Relaxed structures from a DFT study of Ga on Si's site next to N on Si's site in Si (Fd-3m)

They can include metastable forms, forms that only their symmetry keeps from distorting, and reference structures, such as a clean host or a free molecule. Many lattices were held, and may come from another functional. Learned potentials proposed many of the starting structures, and made any amorphous part.

A supercell with the defect (1 Ga, 1 N and 214 Si atoms), relaxed in r2SCAN:
216
Lattice="16.3327 0 0 0 0 16.3327 0 -16.3327 0" pbc="T T T"
Si 0.682 -15.655 0.681
Si 6.124 -15.657 0.687
Si 11.567 -15.655 0.685
Si 3.4 -12.936 0.682
Si 8.846 -12.931 0.681
Si 14.293 -12.928 0.686
Si 0.684 -10.199 0.69
Si 6.125 -10.21 0.678
Si 11.57 -10.207 0.681
Si 3.402 -7.486 0.671
Si 8.849 -7.486 0.678
Si 14.296 -7.485 0.687
Si 0.683 -4.764 0.677
Si 6.125 -4.764 0.671
Si 11.574 -4.761 0.682
Si 3.402 -2.044 0.678
Si 8.838 -2.046 0.69
Si 14.294 -2.043 0.681
Si 4.757 -14.298 2.049
Si 10.205 -14.291 2.045
Si 15.655 -14.294 2.044
Si 7.485 -11.571 2.042
Si 12.931 -11.565 2.045
Si 4.763 -8.851 2.037
Si 10.21 -8.845 2.042
Si 2.044 -6.127 2.035
Si 7.49 -6.123 2.037
Si 12.938 -6.117 2.05
Si 4.767 -3.405 2.035
Si 15.657 -3.402 2.042
Si 2.042 -0.685 2.042
Si 12.934 -0.683 2.044
Si 2.038 -11.591 2.057
Si 15.657 -8.832 2.056
Si 10.23 -3.398 2.057
Si 7.472 -0.686 2.055
Si 3.396 -15.664 3.416
Si 8.84 -15.657 3.403
Si 14.291 -15.652 3.402
Si 0.683 -12.971 3.44
Si 6.123 -12.935 3.404
Si 11.568 -12.929 3.404
Si 3.403 -10.218 3.402
Si 8.849 -10.21 3.403
Si 14.296 -10.202 3.404
Si 0.687 -7.466 3.422
Si 6.131 -7.492 3.397
Si 11.574 -7.484 3.405
Si 3.415 -4.776 3.388
Si 8.857 -4.764 3.402
Si 14.302 -4.757 3.417
Si 0.686 -2.047 3.407
Si 6.105 -2.048 3.422
Si 11.609 -2.045 3.44
Si 2.06 -3.42 4.748
Si 2.032 -14.364 4.831
Si 7.479 -14.298 4.77
Si 12.93 -14.291 4.761
Si 4.757 -11.584 4.77
Si 10.208 -11.569 4.768
Si 15.655 -11.566 4.758
Si 2.044 -8.853 4.76
Si 7.49 -8.851 4.765
Si 12.938 -8.838 4.771
Si 4.773 -6.133 4.755
Si 10.224 -6.118 4.77
Si 15.662 -6.094 4.794
Si 7.492 -3.405 4.76
Si 13.004 -3.393 4.832
Si 4.734 -0.69 4.793
Si 10.206 -0.683 4.758
Si 15.653 -0.681 4.762
Si 6.111 -15.663 6.132
Si 11.561 -15.659 6.11
Si 3.392 -12.954 6.135
Si 8.845 -12.936 6.127
Si 14.298 -12.923 6.11
Si 0.683 -10.211 6.125
Si 6.125 -10.218 6.125
Si 11.574 -10.207 6.127
Si 3.415 -7.501 6.112
Si 8.856 -7.486 6.125
Si 14.302 -7.473 6.132
Si 6.14 -4.776 6.112
Si 11.592 -4.754 6.135
Si 8.85 -2.044 6.125
Si 0.662 -15.767 6.226
Si 0.709 -4.729 6.159
Si 3.369 -2.07 6.159
Si 14.405 -2.024 6.227
Si 4.696 -14.364 7.496
Si 10.211 -14.295 7.485
Si 15.647 -14.284 7.471
Si 2.039 -11.576 7.489
Si 7.47 -11.59 7.489
Si 12.935 -11.572 7.485
Si 4.767 -8.853 7.483
Si 10.23 -8.83 7.489
Si 15.657 -8.846 7.486
Si 2.061 -6.139 7.467
Si 7.492 -6.127 7.483
Si 13.004 -6.056 7.495
Si 4.779 -3.421 7.467
Si 10.216 -3.399 7.489
Si 7.485 -0.685 7.486
Si 12.923 -0.674 7.47
Si 15.954 -3.23 7.657
Si 1.871 -0.98 7.657
N 0.903 -2.263 8.624
Si 8.847 -15.655 8.846
Si 14.261 -15.622 8.786
Si 6.087 -12.97 8.845
Si 0.678 -12.939 8.85
Si 11.563 -12.924 8.848
Si 3.402 -10.211 8.845
Si 8.837 -10.199 8.843
Si 14.294 -10.208 8.846
Si 0.686 -7.481 8.842
Si 6.105 -7.466 8.841
Si 11.609 -7.449 8.844
Si 8.85 -4.764 8.845
Si 3.368 -4.729 8.819
Si 6.121 -2.047 8.841
Si 11.578 -2.039 8.85
Si 3.301 -15.767 8.865
Si 14.404 -4.663 8.863
Si 1.869 -3.23 9.906
Si 2.056 -14.284 10.213
Si 7.483 -14.294 10.205
Si 12.926 -14.287 10.208
Si 4.769 -11.566 10.205
Si 10.199 -11.56 10.207
Si 15.653 -11.57 10.207
Si 2.041 -8.846 10.203
Si 7.472 -8.832 10.202
Si 12.934 -8.843 10.205
Si 4.733 -6.094 10.199
Si 10.205 -6.13 10.205
Si 15.653 -6.125 10.207
Si 7.485 -3.402 10.203
Si 12.923 -3.418 10.213
Si 4.765 -0.681 10.207
Si 10.21 -0.681 10.207
Ga 15.546 -0.575 10.314
Si 0.664 -4.663 11.456
Si 3.3 -2.024 11.455
Si 6.125 -15.652 11.569
Si 11.569 -15.652 11.569
Si 0.741 -15.622 11.6
Si 3.418 -12.923 11.563
Si 8.842 -12.928 11.567
Si 14.29 -12.93 11.57
Si 0.681 -10.208 11.566
Si 6.124 -10.202 11.564
Si 11.567 -10.203 11.567
Si 3.395 -7.473 11.558
Si 8.84 -7.485 11.565
Si 14.291 -7.486 11.569
Si 6.111 -4.757 11.558
Si 11.561 -4.779 11.563
Si 14.26 -2.105 11.6
Si 8.847 -2.043 11.566
Si 4.766 -14.291 12.93
Si 10.205 -14.291 12.929
Si 15.652 -14.287 12.934
Si 2.042 -11.572 12.925
Si 7.483 -11.565 12.929
Si 12.93 -11.565 12.93
Si 4.757 -8.838 12.922
Si 10.205 -8.843 12.929
Si 15.655 -8.843 12.926
Si 2.033 -6.056 12.856
Si 7.478 -6.117 12.923
Si 12.93 -6.127 12.93
Si 4.695 -3.393 12.856
Si 10.211 -3.403 12.925
Si 15.647 -3.418 12.937
Si 2.058 -0.674 12.937
Si 7.483 -0.683 12.926
Si 12.927 -0.68 12.933
Si 3.418 -15.659 14.299
Si 8.842 -15.655 14.293
Si 14.291 -15.652 14.291
Si 0.679 -12.924 14.297
Si 6.123 -12.929 14.292
Si 11.568 -12.93 14.292
Si 3.4 -10.207 14.286
Si 8.846 -10.207 14.29
Si 14.293 -10.203 14.293
Si 6.123 -7.484 14.286
Si 11.568 -7.485 14.292
Si 0.683 -7.449 14.251
Si 3.392 -4.754 14.268
Si 8.845 -4.761 14.286
Si 14.297 -4.779 14.299
Si 0.678 -2.039 14.282
Si 6.087 -2.045 14.251
Si 11.563 -2.041 14.297
Si 2.042 -14.295 15.648
Si 2.038 -8.83 15.63
Si 7.485 -8.845 15.65
Si 4.757 -6.118 15.636
Si 2.039 -3.399 15.644
Si 7.47 -3.398 15.63
Si 12.935 -3.403 15.649
Si 15.653 -0.681 15.65
Si 7.483 -14.291 15.655
Si 12.931 -14.291 15.655
Si 4.76 -11.569 15.652
Si 10.208 -11.568 15.652
Si 15.653 -11.56 15.661
Si 12.931 -8.843 15.655
Si 10.208 -6.12 15.652
Si 15.655 -6.13 15.655
Si 4.77 -0.683 15.654
Si 10.2 -0.681 15.66
